Relaxed structures: P63/mmc La(0001) on Fm-3m CaF2(111)

1 cell of La(0001) on 1 of CaF2(111), with [2-1-10] along [10-1]; the film is strained by +2.3% and +2.3% in the plane and −2.2% along its normal. The learned potential PET-MAD placed the film on the substrate, for up to three pairs of terminations. DFT then relaxed up to 6 Å on each side of the interface, with the rest of the substrate held and the rest of the film rigid, and the same atoms of each slab alone.

The interface (Ca6F12La4), relaxed in r2SCAN+rVV10:
22
Lattice="3.8374 0 0 -1.9187 3.3233 0 0 0 43.2" pbc="T T F"
F 0.004 0.002 7.477
Ca 1.921 1.106 8.286
F 0.004 2.216 9.076
F 1.919 1.107 10.619
Ca -0.004 2.215 11.403
F 1.919 3.322 12.191
F 0 2.216 13.762
Ca 0 0 14.546
F 1.919 1.108 15.329
F 0 0 16.895
Ca 1.919 1.108 17.679
F 0 2.216 18.462
F 1.922 1.11 20.024
Ca 0.006 2.219 20.803
F 0.007 0.004 21.587
F 0.009 2.221 23.142
Ca 0.011 0.007 23.928
F 1.931 1.116 24.723
La 1.967 1.133 27.313
La -0.007 2.188 30.239
La 0.247 0.16 33.295
La 0.234 2.382 36.014

The strained slab of P63/mmc La(0001) alone (La4), relaxed in r2SCAN+rVV10:
4
Lattice="3.8374 0 0 -1.9187 3.3233 0 0 0 21.6" pbc="T T F"
La 0.862 0.601 6.349
La 0.886 2.801 9.149
La 0.901 0.57 12.284
La 0.888 2.792 15.002
